Relaxed structures: Mg(OH)2 on PbI2

In the stack, the two sheets are strained by up to about 3% to share a cell.

The stack (H18I8Mg9O18Pb4), relaxed in r2SCAN+rVV10:
57
Lattice="9.2439 0 0 -4.6219 8.0054 0 0 0 24.2722" pbc="T T F"
I 0.006 2.668 7.031
I 4.628 2.67 7.032
I -2.306 6.673 7.031
I 2.317 6.672 7.03
Pb 0.004 0 8.888
Pb -2.303 4.004 8.889
Pb 2.316 4.007 8.886
Pb 0.008 8.003 8.886
I 2.328 1.342 10.72
I 6.928 1.34 10.745
I 4.626 5.326 10.745
I 0.009 5.339 10.755
H 1.849 1.056 13.297
H 4.936 1.061 13.27
H 8.028 1.058 13.284
H 0.316 3.723 13.274
H 3.396 3.727 13.27
H 6.478 3.729 13.268
H -1.23 6.401 13.274
H 1.858 6.399 13.269
H 4.94 6.406 13.285
O 4.926 1.058 14.229
O 8.012 1.057 14.242
O 0.306 3.725 14.232
O 3.386 3.727 14.229
O 6.469 3.728 14.227
O -1.237 6.397 14.233
O 1.847 6.396 14.228
O 4.928 6.4 14.243
O 1.843 1.057 14.255
Mg 0.301 0.169 15.278
Mg 3.379 0.167 15.273
Mg 6.461 0.167 15.271
Mg -1.243 2.836 15.272
Mg 1.838 2.836 15.273
Mg 4.918 2.835 15.27
Mg -2.783 5.505 15.272
Mg 0.297 5.504 15.271
Mg 3.379 5.505 15.271
O 0.306 1.952 16.326
O 3.39 1.951 16.323
O 6.469 1.95 16.32
O -1.234 4.618 16.321
O 1.848 4.619 16.32
O 4.929 4.617 16.32
O -2.773 7.285 16.326
O 0.308 7.286 16.321
O 3.387 7.286 16.323
H 6.478 1.95 17.28
H 0.315 1.95 17.285
H 3.398 1.95 17.282
H -1.225 4.618 17.28
H 1.856 4.618 17.28
H 4.938 4.618 17.28
H -2.765 7.286 17.285
H 0.316 7.287 17.28
H 3.396 7.286 17.283
